Relaxed surfaces of LaMgAl4 (F-43m)

Miller indices refer to the conventional cell with roughly a = 8.0 Å. A slab's termination, or an adsorbate's site, needn't be the most stable one. Unless it was free, the lattice is the bulk crystal's, which may come from another functional.

A (111) slab (12 Al, 3 La and 3 Mg atoms), relaxed in r2SCAN with the first 6 atoms held:
18
Lattice="5.6136 0 0 -2.8068 4.8615 0 0 0 27.671" pbc="T T F"
Mg 0 0 12.404
Al 2.807 1.621 12.979
La 0 3.241 13.549
Al 1.405 0.811 15.267
Al 4.208 0.811 15.267
Al 2.807 3.239 15.267
Mg 2.807 1.621 8.237
Al 0 3.241 8.391
La 0 0 8.825
Al -1.391 2.438 10.703
Al 1.391 2.438 10.703
Al 0 4.847 10.703
Mg 0 3.241 16.934
Al 0 0 17.529
La 2.807 1.621 18.233
Al 0 1.648 19.737
Al -1.38 4.038 19.737
Al 1.38 4.038 19.737

A (211) slab (28 Al, 7 La and 7 Mg atoms), relaxed in r2SCAN with the first 14 atoms held:
42
Lattice="5.6136 0 0 0 13.7505 0 0 0 26.9836" pbc="T T F"
Al 1.405 12.032 11.87
Al 4.208 12.032 11.87
Mg 0 1.146 12.682
Al 2.807 2.865 12.684
La 0 4.584 12.682
Al 0 9.738 12.682
Al 1.402 7.449 13.491
Al 4.212 7.449 13.491
La 2.807 0 14.302
Al 2.807 5.154 14.302
Mg 2.807 10.313 14.302
Al 0 12.032 14.304
Al 1.405 2.865 15.111
Al 4.208 2.865 15.111
La 2.807 4.442 7.601
Al 0 2.638 7.824
Mg 2.807 1.182 8.232
Al 1.478 7.144 8.85
Al 4.136 7.144 8.85
Al 0 4.957 9.266
La 0 13.507 9.334
Mg 0 9.95 9.412
Al 2.807 11.938 9.42
Al 1.384 2.787 10.253
Al 4.23 2.787 10.253
Mg 2.807 5.532 10.985
La 2.807 9.154 11.029
Al 2.807 0.536 11.111
Al 0 7.459 11.095
Mg 0 5.79 15.796
Al 0 0.576 15.919
Al 2.807 7.513 15.867
La 0 9.297 16.013
Al 1.42 12.087 16.695
Al 4.194 12.087 16.695
Mg 2.807 1.265 17.266
Al 2.807 9.809 17.432
Al 0 2.954 17.503
La 2.807 4.665 17.709
Al 1.45 7.545 18.242
Al 4.164 7.545 18.242
Al 0 5.448 18.715

A (311) slab (20 Al, 5 La and 5 Mg atoms), relaxed in r2SCAN with the first 11 atoms held:
30
Lattice="5.6136 0 0 -2.8068 9.3091 0 0 0 26.7111" pbc="T T F"
Al 2.807 5.922 11.71
La 2.807 0.846 12.607
Al 1.405 3.809 12.905
Al 4.208 3.809 12.905
Al 2.807 8.464 12.908
Mg 0 6.77 13.206
Al 0 1.69 14.104
La 2.807 5.924 15.001
Al 0 4.233 15.302
Al -1.405 8.887 15.299
Al 1.405 8.887 15.299
La 2.81 9.018 7.599
Al 0.004 7.353 8.105
Al 1.324 2.628 8.398
Al 4.292 2.629 8.397
Mg 2.807 5.736 8.625
Al 2.809 0.56 9.099
La 0 4.943 10.222
Al 2.807 3.393 10.515
Al -1.396 7.965 10.474
Al 1.398 7.966 10.475
Mg 0 1.348 10.713
Mg 2.807 2.492 15.49
Al 0 6.794 16.442
Al 2.805 0.129 17.645
La -0.001 1.866 17.569
Al -1.364 4.804 17.654
Al 1.363 4.805 17.655
Mg 2.804 7.74 17.693
Al 2.808 2.795 18.457

A (331) slab (24 Al, 6 La and 6 Mg atoms), relaxed in r2SCAN with the first 17 atoms held:
36
Lattice="5.6136 0 0 2.8068 12.2346 0 0 0 27.4749" pbc="T T F"
Al 2.807 -0.001 11.463
Al 1.405 6.119 11.46
Al 4.208 6.119 11.46
Mg 2.807 3.22 12.144
Al 2.807 8.369 12.37
La 5.614 1.288 12.599
Al 5.614 4.507 13.284
Al 4.212 10.626 13.282
Al 7.015 10.626 13.282
Mg 5.614 7.727 13.965
Al 2.807 0.642 14.191
La 2.807 5.795 14.42
Al 1.402 2.899 15.103
Al 4.212 2.899 15.103
Al 2.807 9.014 15.105
Mg 0 0 15.786
Al 5.614 5.15 16.012
Al 5.612 3.264 8.06
La 2.806 4.488 8.754
Mg 5.613 6.252 8.886
Al 2.809 7.738 9.624
Al 1.456 1.768 9.774
Al 4.155 1.766 9.774
Mg 2.808 10.937 10.596
Al 5.613 3.886 10.666
La 5.615 9.045 10.668
La 5.615 10.172 16.33
Al 2.806 1.265 16.782
Al 4.198 7.379 16.917
Al 7.031 7.38 16.917
Mg 2.805 4.394 17.357
Al 2.807 9.704 17.765
La 5.613 2.665 18.239
Al 4.141 12.019 18.495
Al 7.086 12.02 18.496
Al 2.806 1.91 19.345
